Relaxed crystal structures

Sr3RuO6 (P21/c), relaxed in r2SCAN:
{"group": "P2_1/c", "cell": {"a": 5.813, "b": 6.035, "c": 10.092, "beta": 124.73}, "sites": [["Sr", "2a", 0, 0, 0], ["Sr", "4e", 0.2643, 0.0551, 0.7475], ["Ru", "2d", 0.5, 0, 0.5], ["O", "4e", 0.1832, 0.0386, 0.2824], ["O", "4e", 0.2809, 0.6779, 0.0491], ["O", "4e", 0.3927, 0.2372, 0.06]]}

Sb3O3(BO3) (P-1), relaxed in r2SCAN:
{"group": "P-1", "cell": {"a": 4.922, "b": 12.46, "c": 5.444, "alpha": 95.55, "beta": 89.61, "gamma": 84.47}, "sites": [["Sb", "2i", 0.0259, 0.1314, 0.2008], ["Sb", "2i", 0.4405, 0.1228, 0.7032], ["Sb", "2i", 0.2319, 0.3971, 0.1593], ["B", "2i", 0.0267, 0.3425, 0.6288], ["O", "2i", 0.178, 0.0496, 0.8838], ["O", "2i", 0.3159, 0.0502, 0.3805], ["O", "2i", 0.2882, 0.2382, 0.105], ["O", "2i", 0.1231, 0.2364, 0.606], ["O", "2i", -0.0013, 0.4068, 0.8534], ["O", "2i", -0.054, 0.3909, 0.4176]]}

Sn3WO6 (R-3m), relaxed in r2SCAN:
{"group": "R-3m", "cell": {"a": 8.961, "c": 18.541}, "sites": [["Sn", "18h", 0.1304, 0.8696, 0.2056], ["W", "6c", 0, 0, 0.3424], ["O", "18h", 0.0972, 0.9028, 0.7355], ["O", "18h", 0.1028, 0.8972, 0.3876]]}

Sn3WO6 (C2/c), relaxed in PBEsol:
{"group": "C2/c", "cell": {"a": 12.777, "b": 8.038, "c": 13.702, "beta": 111.48}, "sites": [["Sn", "8f", 0.0737, 0.1246, 0.1171], ["Sn", "8f", 0.1605, 0.4383, 0.3726], ["Sn", "8f", 0.1684, 0.1467, 0.8845], ["W", "8f", 0.0782, 0.3692, 0.5911], ["O", "8f", 0.0465, 0.1451, 0.5432], ["O", "8f", 0.0414, 0.4, 0.0796], ["O", "8f", 0.063, 0.3531, 0.8808], ["O", "8f", 0.1691, 0.3438, 0.7227], ["O", "8f", 0.188, 0.3987, 0.5336], ["O", "8f", 0.2103, 0.1411, 0.0599]]}

SbB3O6 (Cc), relaxed in r2SCAN:
{"group": "Cc", "cell": {"a": 13.105, "b": 4.631, "c": 13.861, "beta": 131.72}, "sites": [["Sb", "4a", 0.162, 0.3362, 0.8278], ["B", "4a", 0.0246, 0.0772, 0.0979], ["B", "4a", 0.9153, 0.4518, 0.9362], ["B", "4a", 0.0944, 0.1622, 0.9792], ["O", "4a", 0.998, 0.381, 0.911], ["O", "4a", 0.1086, 0.0131, 0.0736], ["O", "4a", 0.9269, 0.292, 0.0273], ["O", "4a", 0.0357, 0.945, 0.1909], ["O", "4a", 0.8281, 0.6758, 0.8735], ["O", "4a", 0.1749, 0.0998, 0.9535]]}

B3AsO6 (Cc), relaxed in r2SCAN:
{"group": "Cc", "cell": {"a": 12.736, "b": 4.667, "c": 13.36, "beta": 132.03}, "sites": [["As", "4a", 0.165, 0.3052, 0.83], ["B", "4a", 0.0316, 0.0934, 0.1093], ["B", "4a", 0.9142, 0.4581, 0.9401], ["B", "4a", 0.1017, 0.1872, 0.9859], ["O", "4a", 0.9997, 0.3978, 0.9139], ["O", "4a", 0.1195, 0.0382, 0.0855], ["O", "4a", 0.9263, 0.2969, 0.0335], ["O", "4a", 0.0458, 0.9609, 0.2077], ["O", "4a", 0.8248, 0.6849, 0.8757], ["O", "4a", 0.1862, 0.1264, 0.9609]]}

Pb3UO6 (C2/c), relaxed in PBEsol:
{"group": "C2/c", "cell": {"a": 12.321, "b": 8.977, "c": 14.584, "beta": 118.57}, "sites": [["Pb", "8f", 0.0677, 0.1138, 0.115], ["Pb", "8f", 0.1886, 0.4283, 0.3843], ["Pb", "8f", 0.1745, 0.1753, 0.8722], ["U", "8f", 0.0936, 0.3746, 0.5981], ["O", "8f", 0.1005, 0.1379, 0.5783], ["O", "8f", 0.0451, 0.3882, 0.0652], ["O", "8f", 0.0394, 0.3599, 0.8634], ["O", "8f", 0.2207, 0.3892, 0.7529], ["O", "8f", 0.2262, 0.3968, 0.5583], ["O", "8f", 0.1922, 0.1374, 0.0371]]}

Pb3UO6 (C2/c), relaxed in r2SCAN:
{"group": "C2/c", "cell": {"a": 12.355, "b": 9.042, "c": 14.628, "beta": 118.46}, "sites": [["Pb", "8f", 0.068, 0.1138, 0.1154], ["Pb", "8f", 0.1893, 0.4276, 0.3838], ["Pb", "8f", 0.1742, 0.1757, 0.8732], ["U", "8f", 0.0935, 0.3738, 0.5973], ["O", "8f", 0.1005, 0.1358, 0.5773], ["O", "8f", 0.0456, 0.3874, 0.0648], ["O", "8f", 0.0389, 0.3581, 0.864], ["O", "8f", 0.2206, 0.3874, 0.7509], ["O", "8f", 0.2242, 0.3955, 0.5559], ["O", "8f", 0.194, 0.1372, 0.0388]]}

B3AsO6 (P212121), relaxed in r2SCAN:
{"group": "P2_12_12_1", "cell": {"a": 7.541, "b": 6.137, "c": 11.794}, "sites": [["As", "4a", 0.5491, 0.2244, 0.0441], ["B", "4a", 0.3997, -0.0042, 0.857], ["B", "4a", 0.2436, 0.6615, 0.8779], ["B", "4a", 0.2082, 0.8742, 0.71], ["O", "4a", 0.1603, 0.696, 0.7749], ["O", "4a", 0.3255, 0.026, 0.7515], ["O", "4a", 0.371, 0.8056, 0.9147], ["O", "4a", 0.495, 0.1652, 0.9006], ["O", "4a", 0.2067, 0.4909, 0.9463], ["O", "4a", 0.138, 0.9105, 0.6055]]}

B3AsO6 (P212121), relaxed in r2SCAN:
{"group": "P2_12_12_1", "cell": {"a": 4.864, "b": 8.871, "c": 12.191}, "sites": [["As", "4a", 0.7818, 0.0591, 0.1653], ["B", "4a", 0.3904, 0.9863, 0.9933], ["B", "4a", 0.3505, 0.7538, 0.8946], ["B", "4a", 0.0734, 0.9653, 0.8454], ["O", "4a", 0.152, 0.8176, 0.8292], ["O", "4a", 0.1917, 0.0496, 0.9273], ["O", "4a", 0.4859, 0.8429, 0.9706], ["O", "4a", 0.4908, 0.0693, 0.0774], ["O", "4a", 0.4427, 0.6098, 0.8823], ["O", "4a", 0.8812, 0.0305, 0.7805]]}

B3AsO6 (C2/c), relaxed in r2SCAN:
{"group": "C2/c", "cell": {"a": 9.03, "b": 10.256, "c": 13.153, "beta": 123.51}, "sites": [["As", "8f", 0.249, 0.214, 0.7981], ["B", "8f", 0.2642, 0.9417, 0.1331], ["B", "8f", 0.0657, 0.8843, 0.9215], ["B", "8f", 0.2664, 0.0641, 0.9799], ["O", "8f", 0.1338, -0.014, 0.891], ["O", "8f", 0.3206, 0.0485, 0.0998], ["O", "8f", 0.1383, 0.8587, 0.0436], ["O", "8f", 0.3267, 0.9212, 0.2519], ["O", "8f", 0.9293, 0.8154, 0.8309], ["O", "8f", 0.3444, 0.1572, 0.9514]]}

B3AsO6 (C2/c), relaxed in PBEsol:
{"group": "C2/c", "cell": {"a": 9.527, "b": 9.891, "c": 13.096, "beta": 122.93}, "sites": [["As", "8f", 0.2509, 0.2255, 0.7982], ["B", "8f", 0.2666, 0.9381, 0.1333], ["B", "8f", 0.0564, 0.9001, 0.9214], ["B", "8f", 0.2672, 0.0699, 0.9805], ["O", "8f", 0.1287, 0.0004, 0.8909], ["O", "8f", 0.3297, 0.0448, 0.1019], ["O", "8f", 0.1312, 0.8647, 0.0427], ["O", "8f", 0.3369, 0.9075, 0.2526], ["O", "8f", 0.9131, 0.8432, 0.8303], ["O", "8f", 0.3452, 0.164, 0.9522]]}

CsTi3O6 (C2/m), relaxed in PBEsol:
{"group": "C2/m", "cell": {"a": 4.848, "b": 16.87, "c": 7.091, "beta": 94.94}, "sites": [["Cs", "4i", 0.2896, 0, 0.7193], ["Ti", "8j", 0.1704, 0.3112, 0.8338], ["Ti", "4h", 0, 0.1906, 0.5], ["O", "4g", 0, 0.2207, 0], ["O", "8j", 0.334, 0.2207, 0.668], ["O", "4g", 0, 0.3773, 0], ["O", "8j", 0.3283, 0.3778, 0.6628]]}

CsTi3O6 (C2/m), relaxed in r2SCAN:
{"group": "C2/m", "cell": {"a": 4.865, "b": 17.089, "c": 7.12, "beta": 95.09}, "sites": [["Cs", "4i", 0.2906, 0, 0.7207], ["Ti", "8j", 0.1705, 0.3109, 0.8337], ["Ti", "4h", 0, 0.1905, 0.5], ["O", "4g", 0, 0.2212, 0], ["O", "8j", 0.3343, 0.2214, 0.6678], ["O", "4g", 0, 0.3759, 0], ["O", "8j", 0.3286, 0.3766, 0.6634]]}

CsTi3O6 (Cmcm), relaxed in r2SCAN:
{"group": "Cmcm", "cell": {"a": 8.907, "b": 5.166, "c": 14.329}, "sites": [["Cs", "4c", 0, 0.6591, 0.25], ["Ti", "4a", 0, 0, 0], ["Ti", "8e", 0.3288, 0, 0], ["O", "8f", 0, 0.3321, 0.0686], ["O", "16h", 0.3308, 0.3268, 0.0713]]}

CsTi3O6 (C2/m), relaxed in r2SCAN:
{"group": "C2/m", "cell": {"a": 17.283, "b": 3.862, "c": 8.963, "beta": 99.15}, "sites": [["Cs", "4i", 0.0015, 0, 0.721], ["Ti", "4i", 0.3116, 0, 0.9361], ["Ti", "4i", 0.3086, 0, 0.2686], ["Ti", "4i", 0.3103, 0, 0.6004], ["O", "4i", 0.2208, 0, 0.0741], ["O", "4i", 0.2208, 0, 0.4082], ["O", "4i", 0.2215, 0, 0.741], ["O", "4i", 0.3757, 0, 0.1239], ["O", "4i", 0.3769, 0, 0.4545], ["O", "4i", 0.376, 0, 0.7878]]}
